Relaxed point defects in TaAsMg4Cu6O12 (C2/m)

Each is one defect in a periodic cell, named by the atoms that it adds and removes. Nearby atoms may have rearranged, and its site needn't be the most stable one. Unless it was free, the lattice is the bulk crystal's, which may come from another functional.

Cu in place of one O atom (As4Cu25Mg16O47Ta4, charge -1), loosely relaxed in r2SCAN:
96
Lattice="-1.5629 0 10.3952 -0.7814 9.1219 5.1976 -11.5295 0 0.0268" pbc="T T T"
Ta -11.516 0.002 0.032
Cu -2.945 0.492 0.814
O -10.607 1.538 0.958
Cu -8.81 1.535 1.251
O -1.149 0.045 1.543
O -7.005 1.476 1.575
As -6.207 0.125 2.58
Mg -11.871 1.568 2.614
Mg -6.164 3.05 2.614
O -11.093 3.209 3.565
O -11.11 5.924 3.557
Cu -3.481 1.447 3.723
O -5.31 1.567 3.653
O -5.292 4.602 3.691
Cu -3.458 4.552 3.747
Cu -9.277 3.168 3.849
Cu -9.292 5.971 3.849
O -7.348 0.002 4.031
O -1.631 4.557 3.987
O -1.682 1.461 4.19
O -7.489 3.088 4.234
O -7.49 6.021 4.188
Mg -6.66 7.587 5.149
Ta -12.303 0.012 5.211
Mg -6.533 1.498 5.219
Mg -0.82 3.079 5.184
Ta -6.572 4.553 5.208
Mg -0.834 6.048 5.176
O -11.419 1.511 6.196
O -5.668 3.103 6.207
O -5.694 6.052 6.18
O -11.436 7.593 6.171
O -5.721 0 6.395
O -11.53 4.567 6.392
Cu -9.643 7.555 6.495
Cu -9.627 1.41 6.581
Cu -3.874 3.154 6.611
Cu -9.7 4.603 6.629
Cu -3.878 6.029 6.557
O -2.051 0.008 6.723
O -7.866 4.554 6.731
O -2.053 5.922 6.848
O -7.865 7.671 6.785
O -7.807 1.357 6.855
O -2.045 3.196 6.855
Cu -4.942 8.259 7.236
As -6.928 0.006 7.793
Mg -12.689 1.564 7.819
Mg -6.99 3.009 7.791
As -1.192 4.566 7.783
Mg -6.996 6.122 7.81
Mg -1.195 7.569 7.778
O -6.08 1.4 8.671
O -11.858 3.213 8.747
O -11.865 5.929 8.736
O -11.785 0.009 8.879
O -6.076 4.507 8.869
O -5.96 7.394 8.948
O -11.787 9.117 8.901
Cu -9.956 0.05 9.013
Cu -4.249 1.466 8.962
Cu -4.233 4.571 8.959
Cu -10.047 5.991 9.011
Cu -9.961 9.079 9.016
Cu -10.039 3.145 9.052
O -8.116 0.041 9.249
O -2.393 4.569 9.196
O -2.457 1.498 9.385
O -8.242 3.081 9.421
O -8.269 6.044 9.445
Cu -4.212 7.402 9.358
O -2.402 7.61 9.45
Mg -7.247 1.539 10.37
Mg -1.576 3.089 10.376
Ta -7.33 4.577 10.397
Mg -13.051 6.044 10.431
Mg -7.29 7.626 10.405
O -6.441 3.11 11.398
O -6.45 6.015 11.431
O -12.187 7.643 11.427
O -12.279 4.561 11.613
Cu -4.634 5.968 11.72
Cu -4.641 3.057 11.784
Cu -10.399 7.734 11.796
Cu -4.669 9.12 11.828
Cu -10.452 4.543 11.856
O -8.626 4.571 11.931
O -2.811 3.194 12.044
O -2.816 5.924 12.037
O -8.579 7.773 12.064
As -1.978 4.564 12.981
Mg -7.744 6.125 12.997
Mg -1.964 7.574 12.99
O -6.901 7.763 13.93
Cu -5.098 7.811 14.387
O -3.262 7.666 14.598

Cu in place of one O atom (As4Cu25Mg16O47Ta4, charge -3), loosely relaxed in r2SCAN:
96
Lattice="-1.5629 0 10.3952 -0.7814 9.1219 5.1976 -11.5295 0 0.0268" pbc="T T T"
Cu -2.817 0.649 0.718
O -10.569 1.541 0.975
Cu -8.759 1.501 1.224
O -1.118 0.088 1.53
O -6.961 1.425 1.597
As -6.161 0.05 2.628
Mg -11.836 1.582 2.611
Mg -6.168 3.008 2.636
O -11.11 5.951 3.54
O -11.087 3.221 3.553
O -11.004 0.014 3.697
O -5.309 1.535 3.697
Cu -3.468 4.539 3.747
O -5.306 4.575 3.713
Cu -3.48 1.462 3.781
Cu -9.286 3.198 3.878
Cu -9.301 5.952 3.868
O -1.642 4.571 3.958
O -1.666 1.457 4.141
O -7.497 3.056 4.236
O -7.495 6.008 4.192
Ta -0.792 0.016 5.165
Mg -6.567 1.471 5.23
Mg -0.826 3.086 5.172
Ta -6.594 4.527 5.226
Mg -0.844 6.07 5.162
Mg -6.679 7.565 5.161
O -11.396 7.626 6.147
O -11.403 1.486 6.166
O -5.718 3.073 6.214
O -11.459 4.582 6.197
O -5.727 6.028 6.178
Cu -3.91 6.207 6.424
Cu -3.906 2.928 6.482
Cu -9.679 4.599 6.474
Cu -9.619 7.562 6.506
Cu -3.891 0.037 6.616
Cu -9.631 1.396 6.588
O -2.126 2.937 6.668
O -2.133 6.188 6.674
O -7.866 4.539 6.762
O -7.841 7.643 6.814
O -7.819 1.338 6.874
Cu -4.874 8.419 7.062
Mg -12.687 1.58 7.796
Mg -7.01 2.992 7.813
As -1.217 4.587 7.768
Mg -6.986 6.1 7.835
Mg -1.197 7.582 7.755
O -6.078 1.39 8.666
O -11.8 3.058 8.844
O -11.83 6.102 8.831
Cu -4.226 1.512 8.876
O -6.109 4.497 8.871
Cu -9.945 0.083 9.026
O -6.026 7.423 8.973
Cu -9.965 9.023 9.014
Cu -10.054 6.133 9.127
Cu -10.027 2.981 9.161
Cu -4.297 4.546 9.176
Cu -4.255 7.468 9.24
O -8.104 0.033 9.277
O -8.137 9.095 9.252
O -2.451 1.492 9.386
O -2.453 7.65 9.417
O -8.215 3.039 9.468
O -2.529 4.582 9.469
O -8.265 6.019 9.482
Ta -13.042 0.02 10.416
Mg -7.181 1.506 10.416
Mg -13.086 3.106 10.4
Ta -7.335 4.553 10.421
Mg -13.084 6.056 10.417
Mg -7.317 7.604 10.443
O -6.432 3.108 11.445
O -12.198 7.657 11.411
O -6.457 6.005 11.458
O -12.268 4.587 11.636
O -6.517 9.103 11.607
Cu -4.634 5.935 11.714
Cu -10.402 7.708 11.749
Cu -4.619 3.106 11.788
Cu -10.449 4.557 11.87
O -2.837 9.102 11.901
O -8.622 4.546 11.96
O -2.793 3.193 12.064
O -2.823 5.949 12.059
O -8.589 7.751 12.092
As -1.977 4.581 12.977
Mg -7.742 6.102 13.019
Mg -1.96 7.588 12.976
As -7.712 9.114 13.013
O -6.904 7.747 13.949
O -12.549 9.12 14.051
Cu -5.098 7.83 14.44
O -3.247 7.719 14.566

Cu in place of one O atom (As4Cu25Mg16O47Ta4, charge +2, atomic moments summing to 0.8 μB), loosely relaxed in r2SCAN:
96
Lattice="-1.5629 0 10.3952 -0.7814 9.1219 5.1976 -11.5295 0 0.0268" pbc="T T T"
O -10.619 1.481 0.972
O -4.929 0 1.204
Cu -8.802 1.463 1.26
Cu -3.093 0.02 1.448
O -1.236 0.003 1.618
O -7.003 1.378 1.664
Mg -0.384 1.638 2.52
As -6.127 0.008 2.616
Mg -6.151 3.008 2.607
Cu -9.064 0.66 3.548
O -5.265 1.382 3.534
O -11.051 3.193 3.546
O -11.049 5.903 3.566
O -5.256 4.56 3.685
Cu -3.439 1.405 3.756
Cu -9.233 3.153 3.832
Cu -3.423 4.547 3.76
Cu -9.223 5.969 3.81
O -7.322 0.034 4.01
O -1.588 4.533 3.991
O -1.611 1.456 4.128
O -7.445 3.08 4.231
O -7.447 6.035 4.237
Mg -6.511 1.484 5.216
Mg -12.268 3.06 5.21
Ta -6.516 4.564 5.22
Mg -12.285 5.998 5.223
Mg -6.568 7.644 5.218
Ta -0.817 9.098 5.199
Ta -1.095 0.006 5.295
O -11.461 1.369 6.163
O -5.642 3.067 6.201
O -5.656 6.062 6.198
O -11.426 7.623 6.232
Cu -9.625 1.245 6.385
O -11.474 4.516 6.42
Cu -3.863 5.912 6.543
Cu -3.846 3.108 6.593
Cu -9.649 4.544 6.66
O -7.827 4.56 6.729
O -7.832 1.335 6.846
O -2.006 3.124 6.847
O -2.041 5.83 6.806
Cu -9.663 7.778 6.77
O -7.808 7.789 6.896
Mg -1.273 7.439 7.701
Mg -6.979 2.992 7.8
As -1.181 4.501 7.777
Mg -6.949 6.134 7.81
Mg -12.661 1.555 7.886
O -6.11 1.366 8.724
O -11.869 5.899 8.744
O -11.837 3.178 8.773
O -6.067 7.765 8.753
Cu -4.226 4.527 8.935
O -6.058 4.563 8.866
Cu -9.989 0.002 9.011
Cu -4.288 1.411 9.022
Cu -10.036 5.943 9.006
Cu -4.248 7.746 9.031
Cu -10.023 3.142 9.092
O -8.167 0.007 9.226
O -2.393 4.528 9.174
O -2.488 1.461 9.433
O -8.234 3.082 9.438
O -8.251 6.046 9.422
O -2.422 7.626 9.358
Cu -10.998 8.151 9.773
Mg -7.315 1.488 10.406
Mg -1.568 3.075 10.383
Ta -7.306 4.569 10.409
Mg -1.589 5.997 10.379
Mg -7.377 7.646 10.399
O -6.422 3.081 11.382
O -6.43 6.064 11.381
O -12.22 7.646 11.354
O -12.266 4.565 11.607
O -6.547 9.103 11.6
Cu -4.635 3.155 11.768
Cu -10.43 4.584 11.839
Cu -4.641 5.99 11.789
O -8.601 4.568 11.933
Cu -4.745 9.073 11.891
O -2.809 3.222 12.024
Cu -10.445 7.607 12.048
O -2.807 5.936 12.055
O -8.6 7.74 12.105
O -2.916 9.078 12.068
As -1.955 4.562 12.978
Mg -7.704 6.122 13.016
As -7.745 9.115 13.011
Mg -13.467 7.508 13.079
O -6.874 7.77 13.96
O -12.601 9.091 14.111
Cu -5.057 7.699 14.257
O -3.254 7.601 14.648

Cu in place of one Mg atom (As4Cu25Mg15O48Ta4, charge -1), loosely relaxed in r2SCAN:
96
Lattice="-1.5629 0 10.3952 -0.7814 9.1219 5.1976 -11.5295 0 0.0268" pbc="T T T"
Ta -0.012 0.029 0.045
Cu -8.788 1.429 1.341
O -6.991 1.362 1.671
Cu -11.818 1.476 2.637
Mg -6.157 2.998 2.609
O -5.322 1.363 3.544
O -11.052 3.275 3.595
O -11.069 5.949 3.557
O -5.278 4.564 3.675
Cu -9.239 3.193 3.836
Cu -3.439 4.567 3.755
Cu -9.247 5.996 3.831
Cu -3.521 1.443 3.858
O -1.615 4.582 4.004
O -7.445 3.074 4.229
O -7.447 6.05 4.228
O -1.782 1.515 4.342
Ta -0.79 0.032 5.139
Mg -6.552 1.48 5.208
Mg -0.788 3.089 5.176
Ta -6.552 4.561 5.206
Mg -0.788 6.062 5.179
Mg -6.556 7.64 5.204
O -11.4 1.493 6.177
O -5.652 3.074 6.186
O -5.654 6.047 6.186
O -11.408 7.633 6.206
O -5.724 0.003 6.401
O -11.491 4.565 6.413
O -5.741 9.116 6.396
Cu -3.883 0.006 6.63
Cu -9.62 1.413 6.599
Cu -3.854 3.128 6.587
Cu -3.856 5.979 6.578
Cu -9.619 7.696 6.588
Cu -3.923 9.037 6.635
Cu -9.661 4.561 6.659
O -7.823 4.56 6.741
O -2.113 8.975 6.684
O -2.032 5.902 6.85
O -7.793 1.362 6.867
O -2.029 3.19 6.863
O -7.796 7.755 6.871
As -6.94 0 7.805
Mg -1.171 1.537 7.793
Mg -6.941 2.996 7.806
As -1.173 4.547 7.793
Mg -6.94 6.123 7.807
Mg -1.177 7.521 7.79
As -6.938 9.117 7.806
O -6.087 1.363 8.743
O -6.083 7.755 8.743
O -11.846 3.192 8.752
O -11.845 5.905 8.759
O -6.052 4.56 8.87
O -11.764 8.964 8.93
Cu -4.26 1.417 9.009
Cu -10.022 3.134 9.033
Cu -4.214 4.556 8.952
Cu -10.02 5.982 9.03
Cu -4.26 7.7 9.024
Cu -9.953 9.026 8.979
O -8.153 0 9.212
O -2.385 4.562 9.198
O -8.136 9.114 9.215
O -2.48 1.496 9.429
O -8.223 3.076 9.43
O -8.221 6.045 9.429
O -2.472 7.628 9.402
Mg -7.324 1.48 10.403
Mg -13.092 3.089 10.437
Ta -7.319 4.559 10.409
Mg -13.085 6.062 10.43
Mg -7.322 7.64 10.409
O -12.09 1.511 11.251
O -6.424 3.072 11.387
O -6.429 6.052 11.387
O -12.204 7.651 11.41
O -12.26 4.582 11.608
Cu -4.628 3.168 11.799
Cu -4.63 5.987 11.778
Cu -10.41 7.721 11.789
Cu -10.435 4.576 11.859
O -8.596 4.562 11.937
O -2.834 9.113 11.921
O -2.811 3.255 12.034
O -2.81 5.943 12.049
O -8.575 7.761 12.065
As -1.955 4.57 12.989
Mg -7.721 6.129 13.004
Mg -1.954 7.585 12.988
O -6.865 7.763 13.944
O -12.607 9.111 14.082
Cu -5.03 7.726 14.22
Cu -10.776 9.119 14.183
O -3.235 7.649 14.592

Cu in place of one Ta atom (As4Cu25Mg16O48Ta3, charge -2), loosely relaxed in r2SCAN:
96
Lattice="-1.5629 0 10.3952 -0.7814 9.1219 5.1976 -11.5295 0 0.0268" pbc="T T T"
O -10.628 1.49 0.999
O -4.946 0.004 1.196
Cu -8.864 1.362 1.324
Cu -3.097 0.005 1.428
O -7.025 1.357 1.661
Mg -0.388 1.51 2.517
As -6.158 0.001 2.597
Mg -6.17 2.992 2.604
O -5.304 1.365 3.538
O -11.072 3.189 3.553
O -11.054 5.906 3.552
O -11.02 0.002 3.72
O -5.271 4.556 3.675
Cu -3.464 1.418 3.789
Cu -9.25 3.138 3.821
Cu -3.427 4.564 3.755
Cu -9.236 5.987 3.825
O -1.6 4.57 4.007
O -1.68 1.493 4.215
O -7.449 3.072 4.228
O -7.435 6.049 4.226
Ta -0.782 0.002 5.193
Mg -6.548 1.476 5.206
Mg -0.783 3.083 5.194
Ta -6.547 4.56 5.208
Mg -12.306 6.13 5.224
Mg -6.543 7.645 5.209
O -11.414 1.493 6.196
O -5.648 3.071 6.186
O -5.655 6.047 6.188
O -11.389 7.594 6.224
O -5.732 0.004 6.402
O -11.491 4.566 6.408
Cu -9.635 7.731 6.543
Cu -9.63 1.41 6.615
Cu -3.847 3.13 6.602
Cu -3.855 5.981 6.586
Cu -3.898 0.008 6.66
O -2.073 -0.001 6.693
Cu -9.664 4.575 6.659
O -7.82 4.559 6.74
O -2.106 9.119 6.807
O -7.793 1.362 6.873
O -2.022 3.192 6.858
O -2.04 5.905 6.86
O -7.796 7.762 6.862
Mg -1.164 7.608 7.716
As -6.934 0.002 7.818
Mg -6.932 2.993 7.809
As -1.173 4.563 7.792
Mg -6.944 6.132 7.804
Mg -12.71 1.515 7.893
O -11.835 3.22 8.75
O -6.081 7.762 8.739
O -11.768 0.004 8.801
O -6.078 1.363 8.751
O -11.852 5.932 8.754
O -6.054 4.565 8.873
Cu -9.977 9.116 8.947
Cu -10.02 3.142 9.027
Cu -4.21 4.548 8.954
Cu -10.028 5.992 9.013
Cu -4.243 7.714 8.994
Cu -4.239 1.395 9.065
O -2.383 4.557 9.204
O -8.144 9.12 9.21
O -2.485 1.53 9.385
O -8.22 3.076 9.425
O -8.227 6.053 9.427
O -2.459 7.631 9.414
Cu -1.563 0.001 10.389
Mg -7.331 1.478 10.405
Mg -1.568 2.993 10.387
Ta -7.327 4.564 10.406
Mg -1.563 6.041 10.391
Mg -7.326 7.648 10.406
O -6.439 3.075 11.388
O -6.426 6.053 11.385
O -12.194 7.631 11.394
O -12.274 4.553 11.605
Cu -4.638 3.135 11.787
Cu -4.625 5.988 11.792
Cu -10.41 7.706 11.82
Cu -10.447 4.56 11.859
O -8.603 4.568 11.938
O -2.82 3.217 12.06
O -2.803 5.935 12.057
O -8.57 7.759 12.075
As -1.954 4.562 12.99
Mg -7.705 6.131 13.009
Mg -13.485 7.613 13.093
O -6.85 7.767 13.951
Cu -10.777 9.12 14.185
Cu -5.01 7.76 14.282
O -8.928 9.119 14.417
O -3.247 7.633 14.61

Cu in place of one Ta atom (As4Cu25Mg16O48Ta3, charge -3, atomic moments summing to 1 μB), relaxed in r2SCAN:
96
Lattice="-1.5629 0 10.3952 -0.7814 9.1219 5.1976 -11.5295 0 0.0268" pbc="T T T"
O -10.635 1.507 1.021
O -4.975 0.004 1.192
Cu -8.873 1.379 1.346
Cu -3.145 0.002 1.469
O -7.03 1.36 1.665
Mg -0.407 1.502 2.511
As -6.173 0 2.598
Mg -6.175 2.99 2.604
O -5.313 1.365 3.538
O -11.079 3.19 3.555
O -11.048 5.899 3.551
O -11.025 0.002 3.719
O -5.274 4.554 3.674
Cu -3.465 1.407 3.781
Cu -9.256 3.13 3.815
Cu -3.427 4.569 3.754
Cu -9.232 5.993 3.823
O -1.6 4.571 4.009
O -1.687 1.503 4.236
O -7.452 3.073 4.229
O -7.428 6.051 4.223
Ta -0.782 0.001 5.193
Mg -6.549 1.476 5.205
Mg -0.783 3.084 5.194
Ta -6.548 4.559 5.206
Mg -12.308 6.146 5.224
Mg -6.543 7.645 5.208
O -11.409 1.503 6.177
O -5.647 3.073 6.182
O -5.66 6.048 6.189
O -11.397 7.581 6.246
O -5.724 0.005 6.395
O -11.493 4.567 6.407
Cu -9.63 1.399 6.623
Cu -3.844 3.123 6.611
Cu -3.858 5.986 6.588
Cu -9.645 7.703 6.571
Cu -3.89 0.01 6.669
O -2.067 0 6.694
Cu -9.666 4.584 6.66
O -7.819 4.557 6.74
O -7.786 1.362 6.87
O -2.017 3.194 6.857
O -2.045 5.897 6.863
O -7.802 7.755 6.866
O -2.181 9.118 6.904
Mg -1.184 7.616 7.712
As -6.919 0.002 7.815
Mg -6.928 2.991 7.807
As -1.172 4.562 7.794
Mg -6.946 6.133 7.804
Mg -12.691 1.508 7.9
O -11.693 0.005 8.707
O -6.071 1.368 8.744
O -6.088 7.761 8.741
O -11.829 3.226 8.751
O -11.859 5.931 8.757
Cu -9.947 0 8.943
O -6.056 4.566 8.871
Cu -9.984 9.114 8.938
Cu -4.228 1.421 9.038
Cu -10.016 3.137 9.024
Cu -4.209 4.54 8.953
Cu -10.032 6.001 9.001
Cu -4.243 7.725 8.985
O -2.382 4.557 9.206
O -8.15 9.119 9.214
O -2.477 1.543 9.366
O -8.213 3.076 9.423
O -8.228 6.05 9.429
O -2.466 7.62 9.435
Cu -1.562 0.001 10.391
Mg -7.331 1.479 10.403
Mg -1.567 2.978 10.389
Ta -7.327 4.565 10.405
Mg -1.563 6.039 10.392
Mg -7.326 7.648 10.406
O -6.446 3.073 11.389
O -6.423 6.051 11.382
O -12.188 7.621 11.376
O -12.274 4.553 11.605
Cu -4.642 3.131 11.79
Cu -4.62 5.994 11.798
Cu -10.409 7.717 11.828
Cu -10.448 4.554 11.86
O -8.601 4.569 11.938
O -2.826 3.225 12.062
O -2.797 5.934 12.058
O -8.561 7.759 12.072
As -1.954 4.562 12.991
Mg -7.699 6.133 13.007
Mg -13.468 7.622 13.101
O -6.843 7.764 13.946
Cu -5.001 7.746 14.265
O -8.899 9.119 14.418
O -3.24 7.617 14.591

Cu in place of one Ta atom (As4Cu25Mg16O48Ta3, charge -1, atomic moments summing to 0.9 μB), loosely relaxed in r2SCAN:
96
Lattice="-1.5629 0 10.3952 -0.7814 9.1219 5.1976 -11.5295 0 0.0268" pbc="T T T"
O -10.621 1.474 0.99
O -4.938 0.004 1.198
Cu -8.86 1.357 1.335
Cu -3.085 0.002 1.411
O -1.302 0 1.571
O -7.023 1.355 1.662
Mg -0.383 1.517 2.519
As -6.156 0 2.598
Mg -6.169 2.994 2.605
O -5.301 1.364 3.536
O -11.07 3.189 3.553
O -11.053 5.906 3.554
O -11.02 0.003 3.714
O -5.269 4.558 3.676
Cu -3.463 1.415 3.791
Cu -9.251 3.143 3.824
Cu -3.427 4.557 3.755
Cu -9.237 5.988 3.827
O -1.601 4.572 4.005
O -1.676 1.491 4.206
O -7.452 3.076 4.228
O -7.438 6.049 4.225
Ta -0.781 0.001 5.193
Mg -6.549 1.478 5.205
Mg -0.782 3.082 5.196
Ta -6.544 4.561 5.209
Mg -12.308 6.126 5.223
Mg -6.545 7.646 5.209
O -11.417 1.49 6.206
O -5.646 3.074 6.184
O -5.653 6.049 6.188
O -11.393 7.627 6.202
O -5.731 0.004 6.402
O -11.491 4.571 6.407
Cu -9.636 7.748 6.545
Cu -3.898 0.007 6.649
Cu -9.631 1.41 6.617
Cu -3.846 3.132 6.592
Cu -3.855 5.977 6.587
O -2.073 -0.001 6.699
Cu -9.665 4.57 6.659
O -7.823 4.559 6.737
O -7.796 1.361 6.875
O -2.023 3.19 6.861
O -2.039 5.904 6.86
O -7.798 7.764 6.862
Mg -1.162 7.604 7.717
As -6.937 0.001 7.816
Mg -6.93 2.994 7.808
As -1.172 4.561 7.794
Mg -6.945 6.13 7.804
Mg -1.183 1.521 7.867
O -6.076 1.36 8.749
O -6.078 7.762 8.738
O -11.791 0.002 8.842
O -11.834 3.218 8.753
O -11.852 5.935 8.75
O -6.052 4.565 8.875
Cu -10.008 0.001 9.004
Cu -10.018 3.147 9.024
Cu -4.21 4.554 8.953
Cu -10.03 5.991 9.021
Cu -4.243 7.714 8.994
Cu -9.977 9.116 8.962
Cu -4.238 1.375 9.066
O -2.384 4.553 9.204
O -8.143 9.12 9.209
O -2.481 1.498 9.408
O -8.221 3.075 9.424
O -8.23 6.05 9.428
O -2.457 7.634 9.405
Cu -1.563 0.001 10.39
Mg -7.33 1.477 10.403
Mg -1.566 2.999 10.388
Ta -7.331 4.563 10.403
Mg -1.563 6.041 10.389
Mg -7.326 7.645 10.406
O -6.437 3.075 11.386
O -6.423 6.048 11.384
O -12.198 7.633 11.405
O -12.273 4.552 11.606
Cu -4.638 3.136 11.785
Cu -4.624 5.981 11.788
Cu -10.411 7.71 11.819
Cu -10.448 4.568 11.858
O -8.606 4.566 11.936
O -2.822 3.218 12.058
O -2.805 5.934 12.06
O -8.574 7.76 12.076
As -1.953 4.562 12.99
Mg -7.707 6.13 13.007
Mg -13.49 7.607 13.092
O -6.851 7.768 13.95
Cu -5.014 7.766 14.273
O -8.936 9.119 14.414
O -3.253 7.649 14.62

Cu in place of one As atom (As3Cu25Mg16O48Ta4, charge -4), loosely relaxed in r2SCAN:
96
Lattice="-1.5629 0 10.3952 -0.7814 9.1219 5.1976 -11.5295 0 0.0268" pbc="T T T"
O -10.614 1.457 0.992
O -4.942 0.008 1.188
Cu -3.099 0.094 1.411
Cu -8.842 1.434 1.407
O -7.017 1.37 1.668
Mg -0.401 1.63 2.59
Mg -6.164 2.999 2.608
O -5.307 1.373 3.551
O -11.001 2.998 3.689
O -5.282 4.551 3.66
O -10.968 6.15 3.723
Cu -9.211 0.031 3.788
Cu -3.48 1.458 3.817
Cu -9.247 2.984 3.946
Cu -3.452 4.551 3.907
Cu -9.226 6.207 4.003
O -1.703 1.453 4.227
O -7.422 3.068 4.239
O -1.706 4.561 4.205
O -7.398 6.06 4.239
Mg -6.537 1.482 5.211
Mg -12.302 3.106 5.171
Ta -6.539 4.561 5.198
Mg -12.296 6.014 5.171
Mg -6.518 7.636 5.216
O -11.422 1.472 6.221
O -5.645 3.066 6.2
O -5.636 6.047 6.208
O -11.423 7.649 6.23
O -11.479 4.56 6.448
Cu -9.614 1.444 6.521
Cu -9.604 7.643 6.493
Cu -3.835 3.156 6.552
Cu -3.83 5.941 6.558
O -2.051 0.021 6.728
Cu -9.654 4.583 6.651
O -7.812 4.562 6.743
O -2.055 9.091 6.728
O -7.794 1.374 6.851
O -2.019 3.184 6.866
O -2.018 5.929 6.866
O -7.782 7.742 6.858
Mg -12.7 1.559 7.821
Mg -6.941 2.999 7.805
As -1.176 4.557 7.795
Mg -6.933 6.117 7.808
Mg -1.174 7.557 7.792
As -6.938 9.12 7.804
O -11.855 3.187 8.747
O -11.855 5.931 8.746
O -6.09 1.377 8.756
O -6.081 7.746 8.758
O -11.818 0.024 8.884
O -6.064 4.555 8.872
O -11.821 9.095 8.884
Cu -4.222 4.536 8.965
Cu -4.268 1.476 9.12
Cu -10.044 3.174 9.058
Cu -10.039 5.962 9.063
Cu -4.259 7.674 9.082
O -2.399 4.556 9.169
O -8.152 9.118 9.227
O -2.45 1.464 9.383
O -8.237 3.071 9.407
O -8.228 6.051 9.413
O -2.452 7.643 9.39
Mg -7.355 1.48 10.397
Mg -1.577 3.103 10.442
Ta -7.334 4.558 10.417
Mg -1.572 6.008 10.442
Mg -7.336 7.636 10.402
Ta -1.563 9.118 10.391
O -6.476 3.057 11.374
O -12.167 4.555 11.409
O -6.451 6.05 11.374
O -12.171 7.662 11.385
Cu -4.649 2.91 11.612
O -6.5 9.121 11.58
Cu -10.421 4.565 11.709
Cu -4.626 6.13 11.667
Cu -10.394 7.657 11.792
Cu -4.661 9.086 11.823
O -2.906 2.964 11.889
O -2.872 6.117 11.923
O -8.591 4.566 11.953
O -8.568 7.742 12.06
Cu -1.954 4.557 12.99
Mg -7.709 6.119 13.005
Mg -13.473 7.485 13.023
As -7.716 9.119 13.003
O -6.857 7.746 13.946
Cu -5.032 7.681 14.205
Cu -10.774 9.021 14.203
O -8.931 9.108 14.425
O -3.261 7.657 14.619
Ta -2.345 9.117 15.589

Cu in place of one As atom (As3Cu25Mg16O48Ta4, charge -2, atomic moments summing to 1.9 μB), relaxed in r2SCAN:
96
Lattice="-1.5629 0 10.3952 -0.7814 9.1219 5.1976 -11.5295 0 0.0268" pbc="T T T"
O -10.614 1.462 0.993
O -4.943 0.001 1.201
Cu -3.104 0.022 1.444
Cu -8.836 1.421 1.409
O -7.007 1.358 1.671
Mg -0.39 1.614 2.595
Mg -6.155 2.995 2.608
O -5.305 1.358 3.545
O -11.02 3.06 3.653
O -5.277 4.558 3.669
O -11.023 6.054 3.652
Cu -9.205 0.014 3.774
Cu -3.475 1.425 3.806
Cu -3.434 4.558 3.817
Cu -9.245 3.075 3.874
Cu -9.247 6.045 3.875
O -1.675 4.557 4.142
O -1.698 1.462 4.224
O -7.431 3.071 4.232
O -7.432 6.046 4.233
Mg -6.542 1.48 5.208
Mg -12.303 3.1 5.183
Ta -6.54 4.559 5.202
Mg -0.775 6.016 5.155
Mg -6.541 7.637 5.209
O -11.414 1.477 6.214
O -5.645 3.066 6.193
O -5.644 6.05 6.192
O -11.415 7.64 6.216
O -11.48 4.56 6.439
Cu -9.62 1.416 6.587
Cu -3.843 3.146 6.581
Cu -3.843 5.963 6.574
Cu -9.621 7.695 6.585
O -2.058 0.011 6.728
Cu -9.655 4.564 6.665
O -7.815 4.558 6.738
O -2.057 9.105 6.728
O -7.789 1.359 6.866
O -2.023 3.191 6.861
O -2.025 5.925 6.86
O -7.789 7.756 6.867
Mg -1.171 1.563 7.793
Mg -6.938 2.999 7.807
As -12.7 4.558 7.819
Mg -6.936 6.118 7.806
Mg -1.173 7.553 7.793
As -6.937 9.119 7.804
O -6.085 1.36 8.745
O -6.084 7.758 8.745
O -11.85 3.191 8.754
O -11.851 5.926 8.753
O -11.817 0.011 8.885
O -6.058 4.558 8.874
O -11.817 9.106 8.885
Cu -4.253 1.421 9.026
Cu -10.031 3.153 9.038
Cu -4.217 4.553 8.95
Cu -10.031 5.97 9.033
Cu -4.253 7.702 9.027
O -2.391 4.556 9.173
O -8.148 9.119 9.212
O -2.459 1.476 9.397
O -8.23 3.066 9.421
O -8.23 6.049 9.42
O -2.46 7.64 9.399
Mg -7.333 1.48 10.402
Mg -1.568 3.099 10.431
Ta -7.335 4.558 10.409
Mg -1.57 6.016 10.43
Mg -7.332 7.637 10.403
Ta -1.563 9.119 10.393
O -6.442 3.07 11.38
O -6.443 6.046 11.38
O -12.176 7.654 11.389
O -12.198 4.559 11.471
O -6.508 9.119 11.597
Cu -4.627 3.073 11.738
Cu -4.628 6.04 11.737
Cu -10.439 4.558 11.798
Cu -10.399 7.692 11.807
Cu -4.669 9.103 11.84
O -8.597 4.558 11.943
O -2.852 3.061 11.96
O -2.854 6.056 11.959
O -8.568 7.758 12.067
Cu -1.953 4.557 12.99
Mg -7.719 6.121 13.005
Mg -1.954 7.503 12.99
As -7.719 9.119 13.005
O -6.866 7.759 13.941
Cu -5.037 7.694 14.203
Cu -10.77 9.094 14.168
O -8.931 9.116 14.412
O -3.26 7.653 14.62
Ta -2.344 9.119 15.59
